Relaxed structures from a DFT study of a free-standing (011) film of 3 cation layers cut from monoclinic (P21/c) Hf0.5Zr0.5O2; Hf and Zr in alternate planes, bare

They can include metastable forms, forms that only their symmetry keeps from distorting, and reference structures, such as a clean host or a free molecule. Many lattices were held, and may come from another functional. Learned potentials proposed many of the starting structures, and made any amorphous part.

A film (3 Hf, 12 O and 3 Zr atoms), relaxed in r2SCAN+rVV10:
18
Lattice="5.1073 0 0 0.8419 7.3607 0 0 0 19.5" pbc="T T F"
O 4.379 1.048 6.98
Zr 5.098 2.691 7.873
O 0.892 4.851 7.916
O 3.32 3.366 8.252
Hf 5.651 6.918 8.28
O 1.085 0.982 8.61
O 3.475 0.048 9.629
Zr 2.265 4.355 9.635
O 0.623 3.022 9.866
O 1.579 6.287 10.092
O 3.988 4.911 10.52
Hf 1.797 0.954 10.587
O 2.736 2.736 11.11
Hf 4.655 3.195 11.545
Zr 5.041 6.451 11.553
O 5.175 1.163 11.705
O 3.399 7.271 12.118
O 5.495 4.693 12.52

A film (3 Hf, 12 O and 3 Zr atoms), relaxed in r2SCAN+rVV10:
18
Lattice="5.1073 0 0 0.8419 7.3607 0 0 0 19.5" pbc="T T F"
O 1.355 2.665 6.978
O 3.46 0.133 7.384
O 1.726 6.294 7.789
Zr 2.219 4.192 7.88
Hf 1.823 0.957 8.012
O 4.159 4.624 8.329
Zr 5.076 6.452 8.884
O 2.888 2.491 8.955
O 0.19 1.168 9.422
O 1.141 4.391 9.583
Hf 4.61 3.085 9.823
O 2.537 0.02 9.888
O 5.791 6.413 10.878
O 3.544 4.069 11.171
Zr 1.222 0.484 11.277
O 0.872 2.683 11.581
Hf 1.751 4.684 11.552
O 2.467 6.336 12.522
